Relaxed point defects in BiTaO4 (P-1)

Each is one defect in a periodic cell, named by the atoms that it adds and removes. Nearby atoms may have rearranged, and its site needn't be the most stable one. Unless it was free, the lattice is the bulk crystal's, which may come from another functional.

One interstitial H atom (Bi4HO16Ta4, net moment 0.4 μB), relaxed in r2SCAN with the lattice free:
25
Lattice="-5.6676 0.0555 0.0036 0.536 -7.7725 0.1187 5.1375 5.9064 7.4165" pbc="T T T"
O -3.551 -2.491 0.435
Bi -1.474 -1.049 0.838
O 0.218 -6.834 1.147
O -3.03 0.598 1.275
Ta -1.211 -5.403 1.632
O -0.009 -3.955 1.809
O -2.869 -4.574 2.145
Ta 1.682 -2.988 2.313
O 0.493 -1.371 2.51
O -2.439 -1.811 2.862
Bi 0.982 0.695 2.922
O -1.331 1.667 3.332
H 2.799 -0.811 4.031
O 1.397 -3.448 4.204
Bi -0.95 -2.458 4.616
O 2.51 -0.077 4.64
O -0.438 -0.405 5.012
Ta -1.563 1.247 5.268
O 2.808 2.651 5.352
O -0.018 2.266 5.771
Ta 1.281 3.676 5.928
O 3.076 -2.407 6.256
O -0.139 5.097 6.424
Bi 1.46 -0.75 6.818
O 3.662 0.683 7.113

Zr in place of one Ta atom (Bi12O48Ta11Zr, charge +1), loosely relaxed in r2SCAN:
72
Lattice="-5.6038 -1.6918 7.6245 -6.0509 7.6861 -0.0129 -5.1166 -5.9762 -7.5901" pbc="T T T"
O -9.156 -0.788 -7.221
O -5.427 -5.048 -6.508
Ta -6.803 -3.664 -6.162
O -8.523 -2.93 -5.556
Ta -9.567 -1.297 -5.209
O -10.777 0.328 -5.079
O -8.027 -0.168 -4.843
Bi -10.04 2.362 -4.722
O -6.401 -4.192 -4.176
O -4.426 -1.773 -3.445
O -9.795 -1.744 -3.383
Bi -12.283 -0.672 -2.976
Bi -6.712 -0.652 -2.884
O -8.267 -5.715 -2.786
O -8.732 1.991 -2.745
O -11.614 1.327 -2.478
O -6.006 1.396 -2.47
Ta -7.157 3.035 -2.376
Ta -6.683 -4.629 -2.346
O -7.99 4.9 -2.267
O -7.702 -2.973 -2.013
O -5.423 3.819 -1.697
O -4.991 -3.99 -1.588
O -10.583 -3.817 -1.649
Zr -3.882 -2.339 -1.493
O -13.952 -0.526 -1.461
Ta -9.457 -2.296 -1.39
O -8.276 -0.487 -1.297
O -2.625 -0.449 -1.347
O -10.859 -0.953 -1.051
O -5.311 -0.879 -1.015
Bi -9.199 -6.501 -0.92
Bi -9.841 1.163 -0.941
Bi -4.179 1.165 -0.918
O -7.271 -5.201 -0.409
O -7.723 2.711 -0.399
O -9.047 -2.504 0.48
O -9.515 5.176 0.484
Bi -6.932 -1.012 0.86
Bi -7.484 6.576 0.947
Bi -12.551 -1.098 0.95
O -5.924 1.038 1.014
O -11.489 0.938 1.07
O -14.088 0.505 1.305
O -2.9 0.551 1.345
O -8.457 0.573 1.437
Ta -12.89 2.312 1.455
Ta -7.332 2.375 1.455
O -11.766 3.816 1.586
O -11.246 -3.858 1.672
O -6.173 3.851 1.715
O -8.576 -4.715 2.099
O -9.039 3.06 2.219
Ta -10.095 4.74 2.272
Ta -9.579 -3.038 2.388
O -5.173 -1.281 2.375
O -10.668 -1.345 2.472
Bi -4.466 0.705 2.933
O -8.585 5.784 2.894
O -7.848 -2.142 3.017
Bi -10.063 0.715 2.957
O -12.491 1.718 3.388
O -6.849 1.789 3.424
O -10.808 4.37 4.188
Bi -6.685 -2.414 4.815
O -8.709 0.209 4.805
O -6.007 -0.396 5.062
Ta -7.193 1.329 5.228
O -8.318 2.954 5.439
Ta -9.979 3.681 6.162
O -11.49 4.997 6.575
O -7.645 0.865 7.187

Zr in place of one Ta atom (Bi12O48Ta11Zr, charge +3), loosely relaxed in r2SCAN:
72
Lattice="-5.6038 -1.6918 7.6245 -6.0509 7.6861 -0.0129 -5.1166 -5.9762 -7.5901" pbc="T T T"
O -9.186 -0.825 -7.199
O -5.298 -4.991 -6.532
Ta -6.79 -3.653 -6.175
O -8.493 -2.96 -5.465
Ta -9.588 -1.34 -5.183
O -10.767 0.414 -5.005
O -8.052 -0.227 -4.78
Bi -10.05 2.417 -4.819
O -5.943 -4.351 -4.132
O -9.896 -1.793 -3.395
O -4.386 -1.775 -3.278
O -8.969 2.216 -2.952
Bi -12.31 -0.692 -2.918
Bi -6.703 -0.697 -2.932
O -8.211 -5.674 -2.848
O -6.137 1.397 -2.42
Ta -7.189 3.058 -2.385
Ta -6.65 -4.674 -2.27
O -11.658 1.29 -2.293
O -7.69 -3.008 -2.162
O -8.109 4.909 -2.195
O -10.58 -3.872 -1.676
O -5.526 3.888 -1.742
O -4.983 -3.849 -1.482
Ta -3.908 -2.299 -1.465
O -14.023 -0.532 -1.495
Ta -9.43 -2.345 -1.404
O -8.309 -0.533 -1.394
O -2.67 -0.472 -1.312
Bi -9.276 -6.489 -1.005
O -10.849 -1.031 -0.989
O -5.258 -0.923 -0.96
Bi -9.866 1.058 -0.882
Bi -4.196 1.16 -0.923
O -7.791 2.656 -0.464
O -7.294 -5.164 -0.395
O -8.957 -2.604 0.425
O -9.489 5.185 0.435
Bi -6.928 -1.039 0.899
Bi -12.489 -1.199 1.039
O -11.516 0.95 1.028
O -5.937 1.063 1.01
Bi -7.539 6.52 0.999
O -14.068 0.433 1.386
O -2.834 0.546 1.438
O -8.491 0.57 1.398
Ta -7.359 2.381 1.405
Ta -12.892 2.285 1.472
O -11.805 3.817 1.572
O -11.41 -3.776 1.704
O -6.225 3.896 1.694
O -8.677 -4.976 2.231
O -9.072 3.055 2.156
O -5.129 -1.266 2.299
Ta -10.135 4.717 2.288
Zr -9.585 -3.039 2.41
O -10.758 -1.28 2.54
Bi -4.486 0.722 2.925
O -8.583 5.722 2.89
O -7.751 -2.155 3.032
Bi -10.054 0.753 2.977
O -12.455 1.757 3.396
O -6.923 1.795 3.402
O -10.835 4.385 4.159
Bi -6.71 -2.417 4.841
O -8.733 0.201 4.821
O -6.007 -0.403 5.044
Ta -7.2 1.341 5.2
O -8.335 2.934 5.484
Ta -9.991 3.696 6.197
O -11.511 5.013 6.576
O -7.626 0.804 7.208

Zr in place of one Ta atom (Bi12O48Ta11Zr, charge +2, atomic moments summing to 0.9 μB), loosely relaxed in r2SCAN:
72
Lattice="-5.6038 -1.6918 7.6245 -6.0509 7.6861 -0.0129 -5.1166 -5.9762 -7.5901" pbc="T T T"
O -9.112 -0.814 -7.191
O -5.437 -5.064 -6.526
Ta -6.915 -3.785 -6.151
O -8.641 -3.032 -5.545
Ta -9.605 -1.343 -5.311
O -10.777 0.327 -5.095
O -8.05 -0.214 -4.828
Bi -10.038 2.361 -4.677
O -6.393 -4.203 -4.217
O -9.87 -1.741 -3.435
O -4.162 -1.651 -3.448
Bi -6.695 -0.584 -3.061
Bi -12.279 -0.593 -2.944
O -8.225 -5.73 -2.763
O -8.7 1.927 -2.774
O -11.549 1.42 -2.471
O -5.975 1.385 -2.527
Ta -6.7 -4.626 -2.355
Ta -7.166 3.018 -2.355
O -7.705 -2.945 -2.144
O -8.152 4.736 -2.076
O -4.957 -3.715 -1.773
O -5.424 3.816 -1.663
O -10.566 -3.794 -1.598
Ta -9.456 -2.275 -1.577
O -13.894 -0.509 -1.385
O -8.155 -0.454 -1.367
Ta -3.796 -2.308 -1.308
O -2.649 -0.532 -1.265
O -10.79 -0.894 -1.084
O -5.245 -0.945 -1.053
Bi -4.104 1.169 -0.951
Bi -9.227 -6.525 -0.872
Bi -9.756 1.146 -0.903
O -7.168 -5.096 -0.414
O -7.671 2.566 -0.394
O -8.943 -2.416 0.316
O -9.543 5.071 0.472
Bi -6.863 -0.985 0.614
Bi -12.614 -1.083 0.913
O -5.88 0.97 1.003
Bi -7.425 6.539 0.951
O -11.492 0.973 1.055
O -14.073 0.52 1.349
O -8.444 0.488 1.415
O -2.933 0.468 1.35
O -11.582 -3.81 1.545
Ta -12.882 2.332 1.462
Ta -7.325 2.306 1.474
O -11.764 3.833 1.674
O -6.214 3.848 1.672
Zr -9.8 -3.112 1.922
O -8.599 -4.737 2.045
O -9.025 2.998 2.155
O -10.858 -1.32 2.435
Ta -10.088 4.666 2.418
O -5.229 -1.397 2.478
O -8.559 5.786 2.835
Bi -10.108 0.684 2.92
Bi -4.522 0.613 2.954
O -12.485 1.786 3.432
O -6.793 1.763 3.425
O -8.883 -2.332 3.733
O -10.457 4.215 4.234
Bi -6.626 -2.361 4.836
O -8.658 0.194 4.766
O -5.932 -0.315 5.164
Ta -7.158 1.309 5.25
O -8.215 2.964 5.516
Ta -9.92 3.643 6.142
O -11.377 5.022 6.55
O -7.711 0.762 7.164

Zr in place of one Ta atom (Bi12O48Ta11Zr, atomic moments summing to 0.9 μB), loosely relaxed in r2SCAN:
72
Lattice="-5.6038 -1.6918 7.6245 -6.0509 7.6861 -0.0129 -5.1166 -5.9762 -7.5901" pbc="T T T"
O -9.138 -0.795 -7.215
O -5.435 -5.036 -6.51
Ta -6.82 -3.659 -6.15
O -8.544 -2.948 -5.542
Ta -9.571 -1.286 -5.244
O -10.775 0.333 -5.098
O -8.032 -0.176 -4.852
Bi -10.061 2.357 -4.704
O -6.406 -4.192 -4.173
O -4.385 -1.741 -3.459
O -9.825 -1.733 -3.405
Bi -12.284 -0.662 -2.965
Bi -6.695 -0.633 -2.892
O -8.255 -5.741 -2.766
O -8.717 1.955 -2.766
O -11.6 1.339 -2.494
O -5.976 1.395 -2.495
Ta -7.167 3.04 -2.364
Ta -6.687 -4.631 -2.336
O -8.034 4.806 -2.191
O -7.716 -2.978 -2.035
O -10.602 -3.78 -1.651
O -5.429 3.821 -1.675
O -4.996 -3.978 -1.602
Zr -3.878 -2.326 -1.478
Ta -9.464 -2.274 -1.433
O -13.9 -0.515 -1.403
O -8.28 -0.482 -1.319
O -2.624 -0.453 -1.304
O -10.865 -0.925 -1.065
O -5.32 -0.872 -1.04
Bi -9.219 -6.526 -0.898
Bi -4.175 1.141 -0.911
Bi -9.822 1.163 -0.943
O -7.246 -5.174 -0.393
O -7.694 2.627 -0.401
O -9.087 -2.509 0.434
O -9.53 5.184 0.496
Bi -12.58 -1.102 0.931
Bi -6.977 -1.055 0.896
Bi -7.513 6.582 0.898
O -11.49 0.952 1.071
O -5.911 0.991 1.059
O -14.091 0.522 1.335
O -8.472 0.548 1.413
O -2.914 0.538 1.356
Ta -12.887 2.32 1.467
Ta -7.316 2.342 1.462
O -11.774 3.832 1.64
O -11.298 -3.838 1.652
O -6.176 3.837 1.691
O -8.574 -4.687 2.103
O -9.029 3.032 2.171
Ta -10.068 4.716 2.319
Ta -9.6 -3.016 2.356
O -10.738 -1.341 2.456
O -5.21 -1.328 2.475
O -7.985 -1.987 2.846
O -8.557 5.802 2.86
Bi -10.075 0.685 2.957
Bi -4.477 0.679 2.956
O -12.474 1.731 3.401
O -6.86 1.778 3.428
O -10.558 4.283 4.204
Bi -6.682 -2.354 4.755
O -8.701 0.196 4.811
O -5.972 -0.317 5.121
Ta -7.185 1.323 5.248
O -8.276 2.967 5.476
Ta -9.967 3.678 6.134
O -11.417 5.035 6.549
O -7.664 0.858 7.196

Zr in place of one Ta atom (Bi24O96Ta23Zr, charge -1), loosely relaxed in r2SCAN:
144
Lattice="0.4471 -9.3778 7.6374 -11.1942 -1.6857 7.6316 -10.707 -5.9702 -7.583" pbc="T T T"
O -10.323 -7.357 -5.115
Bi -9.591 -5.33 -4.673
O -9.438 -9.426 -3.411
Bi -11.825 -8.31 -2.903
O -13.83 -5.762 -2.752
O -8.239 -5.758 -2.772
O -11.109 -6.293 -2.471
Ta -6.714 -4.652 -2.334
O -12.876 -10.675 -2.031
O -10.14 -11.481 -1.62
O -5.008 -3.809 -1.64
Ta -9.008 -9.969 -1.456
Ta -3.888 -2.297 -1.455
Ta -14.605 -9.972 -1.419
O -7.819 -8.175 -1.366
O -13.412 -8.182 -1.335
O -10.4 -8.599 -1.055
O -15.991 -8.594 -1.046
Bi -14.865 -6.549 -0.874
Bi -9.279 -6.549 -0.885
O -12.346 -12.851 -0.371
O -12.796 -5.142 -0.382
O -7.194 -5.149 -0.392
O -8.582 -10.168 0.391
O -3.513 -2.533 0.416
O -14.251 -10.203 0.45
Bi -17.732 -8.799 0.939
Bi -1.441 -1.119 0.901
Bi -12.126 -8.8 0.984
Bi -6.594 -8.802 0.972
O -10.583 -14.41 1.129
O -16.623 -6.756 1.119
O -11.024 -6.717 1.097
O -5.442 -6.74 1.115
O -8.059 -7.146 1.348
O -13.184 -14.853 1.401
O -19.205 -7.179 1.377
O -13.614 -7.161 1.391
Ta -11.984 -13.044 1.511
Ta -12.42 -5.365 1.486
Ta -6.834 -5.37 1.477
O -16.445 -11.525 1.713
O -10.975 -11.482 1.652
O -11.305 -3.851 1.687
O -5.71 -3.861 1.67
O -8.09 -12.45 2.143
O -13.73 -12.374 2.121
O -14.155 -4.675 2.106
O -8.556 -4.652 2.095
O -2.975 -4.681 2.097
Ta -20.315 -10.67 2.386
Ta -14.728 -10.693 2.397
Zr -9.159 -10.692 2.364
Ta -9.588 -2.994 2.352
Ta -4.002 -3.014 2.359
O -15.929 -9.053 2.538
O -4.722 -9.059 2.526
O -5.208 -1.385 2.498
O -10.43 -8.976 2.581
O -18.784 -9.567 2.82
O -13.207 -9.582 2.826
O -2.474 -1.9 2.784
O -7.569 -9.479 2.857
Bi -14.754 -14.713 2.993
Bi -15.206 -7.033 2.969
Bi -9.625 -7.01 2.972
Bi -4.029 -7.036 2.962
O -6.443 -5.922 3.443
O -17.135 -13.594 3.477
O -11.542 -13.578 3.472
O -17.569 -5.909 3.462
O -12.008 -5.92 3.454
O -15.029 -11.137 4.232
O -3.84 -11.143 4.22
O -4.311 -3.461 4.194
O -9.899 -3.442 4.202
O -9.498 -11.124 4.319
Bi -17.414 -9.996 4.715
Bi -11.793 -9.989 4.714
Bi -6.277 -9.995 4.671
Bi -6.699 -2.334 4.674
O -2.665 -7.485 4.842
O -18.974 -15.137 4.897
O -13.845 -7.467 4.873
O -8.276 -7.455 4.884
O -5.537 -7.994 5.138
O -16.242 -15.664 5.174
O -16.705 -7.979 5.167
O -11.112 -7.974 5.196
Ta -17.444 -14.023 5.321
Ta -11.854 -14.027 5.309
Ta -6.737 -6.358 5.284
Ta -1.142 -6.37 5.284
Ta -12.324 -6.347 5.297
O -18.476 -12.359 5.55
O -12.88 -12.363 5.577
O -7.307 -12.378 5.582
O -13.344 -4.683 5.566
O -7.754 -4.685 5.552
O -15.738 -13.176 6.005
O -10.153 -13.207 6.041
O -10.617 -5.489 5.978
O -5.025 -5.508 5.965
Ta -14.611 -11.664 6.197
Ta -9.047 -11.673 6.17
Ta -9.486 -3.987 6.155
O -13.41 -9.882 6.311
O -7.821 -9.88 6.303
O -2.227 -9.888 6.283
O -8.28 -2.199 6.264
O -10.868 -2.607 6.549
O -16 -10.292 6.565
O -10.428 -10.292 6.622
O -4.812 -10.302 6.573
Bi -14.888 -8.258 6.747
Bi -3.711 -8.267 6.729
Bi -20.005 -15.916 6.779
Bi -9.298 -8.256 6.763
O -12.805 -6.84 7.243
O -7.203 -6.844 7.234
O -17.918 -14.514 7.263
O -9.122 -4.218 8.028
O -14.252 -11.898 8.067
O -8.666 -11.872 8.074
Bi -6.597 -10.497 8.534
Bi -12.168 -10.487 8.551
O -11.053 -8.439 8.738
O -5.466 -8.449 8.719
O -13.644 -8.854 9.008
O -8.058 -8.86 9
Ta -17.564 -14.744 9.141
Ta -12.441 -7.063 9.114
Ta -6.85 -7.071 9.106
O -16.446 -13.227 9.332
O -11.315 -5.558 9.289
O -8.584 -6.374 9.71
Ta -14.732 -12.385 10.016
O -10.353 -10.74 10.152
O -13.198 -11.279 10.438
O -7.618 -11.257 10.439
Bi -9.635 -8.726 10.594
O -12.028 -7.607 11.076
Bi -11.845 -11.705 12.325
O -11.125 -9.685 12.772

One interstitial Co atom (Bi12CoO48Ta12, charge +3), loosely relaxed in r2SCAN:
73
Lattice="-5.6038 -1.6918 7.6245 -6.0509 7.6861 -0.0129 -5.1166 -5.9762 -7.5901" pbc="T T T"
O -9.135 -0.763 -7.143
O -5.451 -5.055 -6.521
Ta -6.834 -3.663 -6.083
O -8.523 -2.906 -5.473
Ta -9.547 -1.258 -5.223
O -10.804 0.347 -5.032
O -8.064 -0.194 -4.596
Bi -10.258 2.419 -4.566
Co -7.282 1.496 -4.27
O -6.5 -4.277 -4.165
O -10.002 -1.79 -3.378
O -4.219 -1.735 -3.42
Bi -12.234 -0.599 -3.058
O -8.559 2.029 -3.05
Bi -6.631 -0.97 -2.832
O -8.257 -5.853 -2.721
O -6.229 1.25 -2.682
O -11.518 1.411 -2.538
Ta -6.739 -4.745 -2.278
Ta -7.057 3.113 -2.143
O -8.154 4.671 -2.11
O -7.782 -3.066 -2.048
O -5.028 -3.788 -1.709
O -5.348 3.854 -1.68
O -10.578 -3.9 -1.573
Ta -9.496 -2.344 -1.48
Ta -3.863 -2.328 -1.452
O -8.257 -0.597 -1.357
O -2.637 -0.538 -1.343
O -13.815 -0.469 -1.234
O -10.867 -0.906 -1.056
O -5.254 -0.971 -1.045
Bi -9.415 -6.527 -0.933
Bi -9.709 1.041 -0.79
Bi -4.032 1.073 -0.801
O -7.179 -5.192 -0.356
O -7.563 2.521 -0.414
O -9.177 -2.493 0.43
O -9.552 5.119 0.39
Bi -12.466 -1.099 0.59
Bi -7.028 -1.116 0.877
O -11.408 0.937 0.927
Bi -7.462 6.568 0.85
O -5.896 0.905 1.129
O -8.502 0.545 1.185
O -2.959 0.516 1.273
Ta -12.838 2.298 1.491
Ta -7.228 2.32 1.551
O -11.283 -3.88 1.718
O -6.146 3.84 1.695
O -13.843 0.419 1.785
O -11.717 3.763 1.764
O -8.473 -4.599 2.113
O -8.976 3.009 2.054
Ta -9.596 -2.983 2.349
Ta -10.009 4.667 2.358
O -5.209 -1.421 2.52
O -10.933 -1.315 2.498
O -8.509 5.843 2.737
O -8.164 -1.724 2.792
Bi -9.924 0.605 2.936
Bi -4.48 0.582 2.945
O -12.225 1.579 3.432
O -6.935 1.741 3.439
O -10.218 4.243 4.211
Bi -6.73 -2.301 4.603
O -8.72 0.224 4.891
O -5.993 -0.32 5.126
Ta -7.212 1.342 5.323
O -8.132 3.035 5.624
Ta -9.886 3.766 6.168
O -11.336 5.076 6.463
O -7.715 0.806 7.234

One interstitial Co atom (Bi12CoO48Ta12, charge +1, atomic moments summing to 2 μB), loosely relaxed in r2SCAN:
73
Lattice="-5.6038 -1.6918 7.6245 -6.0509 7.6861 -0.0129 -5.1166 -5.9762 -7.5901" pbc="T T T"
O -9.121 -0.824 -7.182
O -5.443 -5.031 -6.52
Ta -6.848 -3.656 -6.131
O -8.557 -2.944 -5.497
Ta -9.604 -1.29 -5.228
O -10.8 0.351 -5.141
O -8.094 -0.152 -4.816
Bi -10.059 2.35 -4.683
O -6.413 -4.213 -4.199
O -4.331 -1.766 -3.441
O -9.93 -1.724 -3.399
Bi -12.333 -0.602 -2.924
Bi -6.723 -0.599 -2.948
O -8.25 -5.785 -2.782
O -8.78 1.854 -2.73
O -11.595 1.399 -2.471
O -6 1.425 -2.515
Ta -6.739 -4.648 -2.371
Ta -7.275 2.951 -2.25
O -7.787 -2.993 -2.103
O -8.277 4.654 -2.053
O -5.535 3.984 -1.76
O -10.607 -3.8 -1.619
O -5.056 -3.798 -1.644
Ta -9.496 -2.282 -1.467
Ta -3.937 -2.285 -1.53
O -2.728 -0.495 -1.374
O -13.861 -0.468 -1.295
O -8.282 -0.501 -1.31
O -10.901 -0.908 -1.079
O -5.316 -0.893 -1.089
Bi -9.33 -6.519 -0.896
Bi -9.824 1.109 -0.871
Bi -4.163 1.119 -0.861
O -7.221 -5.109 -0.415
O -7.662 2.509 -0.389
O -9.142 -2.48 0.416
O -9.623 5.215 0.37
Bi -7.065 -1.079 0.85
Bi -12.619 -1.109 0.924
Bi -7.449 6.617 0.851
O -11.546 0.916 1.112
O -5.914 0.932 1.082
O -14.138 0.528 1.309
O -2.943 0.54 1.305
O -8.5 0.535 1.363
Ta -12.946 2.276 1.405
Ta -7.29 2.325 1.52
O -11.34 -3.83 1.646
O -6.171 3.838 1.635
O -11.744 3.739 1.752
O -8.614 -4.661 2.036
O -9.001 3.071 2.038
Ta -10.001 4.775 2.228
Ta -9.621 -3.015 2.323
O -10.847 -1.397 2.516
O -5.228 -1.386 2.511
O -8.498 5.869 2.711
O -8.12 -1.868 2.785
Bi -4.504 0.637 2.941
Bi -10.034 0.567 2.971
O -12.734 1.704 3.426
O -6.899 1.805 3.434
Co -11.44 3.009 3.81
O -10.155 4.329 4.181
Bi -6.796 -2.221 4.641
O -8.714 0.221 4.836
O -5.987 -0.257 5.102
Ta -7.209 1.364 5.293
O -8.216 3.01 5.583
Ta -9.936 3.76 6.198
O -11.337 5.119 6.497
O -7.689 0.828 7.201

One interstitial Co atom (Bi12CoO48Ta12, charge +2, atomic moments summing to 1 μB), loosely relaxed in r2SCAN:
73
Lattice="-5.6038 -1.6918 7.6245 -6.0509 7.6861 -0.0129 -5.1166 -5.9762 -7.5901" pbc="T T T"
O -9.184 -0.891 -7.216
O -5.443 -5.032 -6.527
Ta -6.854 -3.65 -6.127
O -8.564 -2.96 -5.484
Ta -9.608 -1.303 -5.224
O -10.802 0.347 -5.141
O -8.091 -0.18 -4.843
Bi -10.087 2.344 -4.67
O -6.395 -4.218 -4.205
O -4.346 -1.756 -3.449
O -9.947 -1.719 -3.392
Bi -12.305 -0.597 -2.936
Bi -6.724 -0.587 -2.932
O -8.254 -5.756 -2.756
O -8.773 1.843 -2.743
O -11.593 1.402 -2.47
O -5.992 1.44 -2.499
Ta -6.735 -4.635 -2.375
Ta -7.309 2.921 -2.216
O -7.78 -2.977 -2.116
O -8.287 4.644 -2.073
O -5.047 -3.8 -1.662
O -10.6 -3.81 -1.611
Ta -3.942 -2.284 -1.565
Ta -9.49 -2.288 -1.471
O -2.72 -0.501 -1.372
O -13.896 -0.463 -1.335
O -8.289 -0.498 -1.298
O -10.901 -0.907 -1.07
O -5.317 -0.892 -1.093
Bi -9.381 -6.491 -0.92
Bi -9.849 1.096 -0.843
Bi -4.156 1.105 -0.849
O -7.158 -5.043 -0.38
O -7.628 2.527 -0.374
O -9.14 -2.488 0.413
O -9.656 5.198 0.354
Bi -7.073 -1.064 0.836
Bi -7.424 6.629 0.823
Bi -12.568 -1.135 0.95
O -11.529 0.894 1.095
O -5.914 0.93 1.086
O -14.104 0.524 1.35
O -2.935 0.536 1.296
O -8.509 0.54 1.36
Ta -12.972 2.218 1.408
O -11.346 -3.821 1.638
Ta -7.285 2.323 1.556
O -6.18 3.839 1.652
O -11.719 3.63 2
O -8.614 -4.674 2.051
O -8.992 3.079 2.055
Ta -9.967 4.803 2.195
Ta -9.617 -3.024 2.309
O -10.854 -1.396 2.504
O -5.234 -1.402 2.498
O -8.505 5.878 2.724
O -8.133 -1.862 2.783
Bi -4.501 0.625 2.926
Bi -10.031 0.555 2.983
O -12.659 1.708 3.45
O -6.887 1.796 3.443
Co -11.442 3.014 3.805
O -10.226 4.32 4.157
Bi -6.8 -2.209 4.627
O -8.703 0.217 4.839
O -5.981 -0.257 5.113
Ta -7.215 1.373 5.307
O -11.163 2.401 5.613
O -8.213 3.026 5.571
Ta -9.909 3.818 6.196
O -11.352 5.142 6.512
O -7.691 0.836 7.205

One interstitial Co atom (Bi12CoO48Ta12, charge +4, atomic moments summing to 1 μB), loosely relaxed in r2SCAN:
73
Lattice="-5.6038 -1.6918 7.6245 -6.0509 7.6861 -0.0129 -5.1166 -5.9762 -7.5901" pbc="T T T"
O -9.126 -0.748 -7.125
O -5.45 -5.054 -6.516
Ta -6.842 -3.644 -6.092
O -8.494 -2.865 -5.44
Ta -9.585 -1.259 -5.23
O -10.833 0.346 -5.036
O -8.083 -0.157 -4.565
Bi -10.392 2.423 -4.557
O -6.45 -4.283 -4.173
Co -7.426 1.542 -4.229
O -10.016 -1.777 -3.383
O -4.202 -1.758 -3.432
Bi -12.24 -0.588 -3.055
O -8.616 2.021 -3.018
Bi -6.625 -1.009 -2.87
O -6.281 1.271 -2.76
O -8.248 -5.851 -2.719
O -11.505 1.424 -2.564
Ta -6.744 -4.743 -2.257
O -7.776 -3.059 -2.096
Ta -7.006 3.172 -2.104
O -8.139 4.678 -2.087
O -5.031 -3.781 -1.706
O -10.573 -3.901 -1.583
O -5.329 3.867 -1.635
Ta -9.49 -2.348 -1.488
Ta -3.87 -2.32 -1.451
O -8.244 -0.595 -1.379
O -2.635 -0.535 -1.338
O -13.809 -0.461 -1.213
O -5.26 -0.956 -1.073
O -10.855 -0.913 -1.046
Bi -9.435 -6.507 -0.934
Bi -9.686 1.03 -0.777
Bi -4.014 1.077 -0.787
O -7.169 -5.187 -0.36
O -7.561 2.485 -0.429
O -9.144 -2.52 0.408
O -9.562 5.13 0.392
Bi -12.399 -1.149 0.608
Bi -7.489 6.57 0.833
Bi -7.006 -1.129 0.866
O -11.424 0.916 0.948
O -5.896 0.893 1.127
O -8.501 0.531 1.18
O -2.963 0.534 1.274
Ta -12.824 2.303 1.486
Ta -7.228 2.306 1.544
O -11.271 -3.878 1.696
O -6.137 3.829 1.674
O -13.816 0.392 1.83
O -11.711 3.755 1.77
O -8.969 3.006 2.045
O -8.472 -4.636 2.095
Ta -9.569 -3.011 2.336
Ta -9.996 4.658 2.37
O -10.888 -1.366 2.465
O -5.21 -1.432 2.527
O -8.512 5.846 2.739
O -8.158 -1.726 2.782
Bi -9.904 0.547 2.928
Bi -4.492 0.568 2.961
O -6.931 1.742 3.43
O -12.304 1.595 3.464
O -10.216 4.234 4.221
Bi -6.726 -2.29 4.594
O -8.716 0.226 4.887
O -5.985 -0.311 5.113
Ta -7.214 1.358 5.311
O -8.123 3.044 5.633
Ta -9.858 3.817 6.188
O -11.338 5.091 6.468
O -7.707 0.804 7.232

One interstitial Li atom (Bi12LiO48Ta12, charge -1), loosely relaxed in r2SCAN:
73
Lattice="-5.6038 -1.6918 7.6245 -6.0509 7.6861 -0.0129 -5.1166 -5.9762 -7.5901" pbc="T T T"
O -8.938 -0.932 -7.153
O -5.409 -5.078 -6.522
Ta -6.809 -3.717 -6.095
O -8.498 -2.966 -5.464
Ta -9.568 -1.316 -5.233
O -10.703 0.331 -5.141
O -8.02 -0.238 -4.778
Bi -10.036 2.358 -4.684
O -6.351 -4.199 -4.161
O -9.934 -1.791 -3.408
O -4.203 -1.737 -3.377
Bi -6.656 -0.708 -2.925
O -8.177 -5.793 -2.799
Bi -12.354 -0.666 -2.832
O -8.674 1.887 -2.798
O -5.973 1.289 -2.51
O -11.542 1.391 -2.452
Ta -6.66 -4.664 -2.305
Ta -7.138 2.959 -2.349
O -7.762 -3.025 -2.085
O -8.162 4.61 -2.035
O -4.954 -3.776 -1.67
O -5.299 3.595 -1.674
O -10.622 -3.747 -1.507
Ta -9.455 -2.236 -1.467
Ta -3.787 -2.294 -1.426
O -8.255 -0.511 -1.371
O -2.598 -0.521 -1.259
Bi -9.484 -6.693 -1.218
O -13.919 -0.568 -1.232
O -5.228 -0.943 -1.06
O -10.836 -0.882 -1.027
Bi -4.125 1.1 -0.907
Bi -9.727 1.152 -0.891
O -5.95 6.124 -0.828
O -7.058 -5.076 -0.376
O -7.625 2.496 -0.416
Li -9.89 -4.403 0.253
O -9.1 -2.576 0.405
O -9.559 5.141 0.448
Bi -12.646 -1.115 0.925
Bi -6.943 -1.105 0.948
Bi -7.473 6.531 0.933
O -5.909 0.938 1.134
O -11.444 0.969 1.085
O -8.473 0.508 1.36
O -2.894 0.54 1.402
O -13.992 0.519 1.48
Ta -12.881 2.309 1.466
Ta -7.296 2.331 1.495
O -11.192 -3.927 1.636
O -6.132 3.836 1.584
O -11.796 3.853 1.742
O -8.592 -4.663 2.013
O -9.101 2.969 1.999
Ta -10.063 4.641 2.382
Ta -9.513 -2.918 2.457
O -10.754 -1.379 2.517
O -5.119 -1.355 2.483
O -7.987 -1.877 2.778
Bi -10.073 0.692 2.922
O -8.51 5.668 2.861
Bi -4.5 0.712 2.975
O -6.994 2.015 3.415
O -12.419 1.779 3.458
O -10.382 4.15 4.257
O -6.016 0.025 4.711
Bi -6.389 -2.295 4.835
O -8.734 0.255 4.865
Ta -7.235 1.391 5.27
O -8.167 3.086 5.53
Ta -9.984 3.525 6.229
O -7.611 0.807 7.203
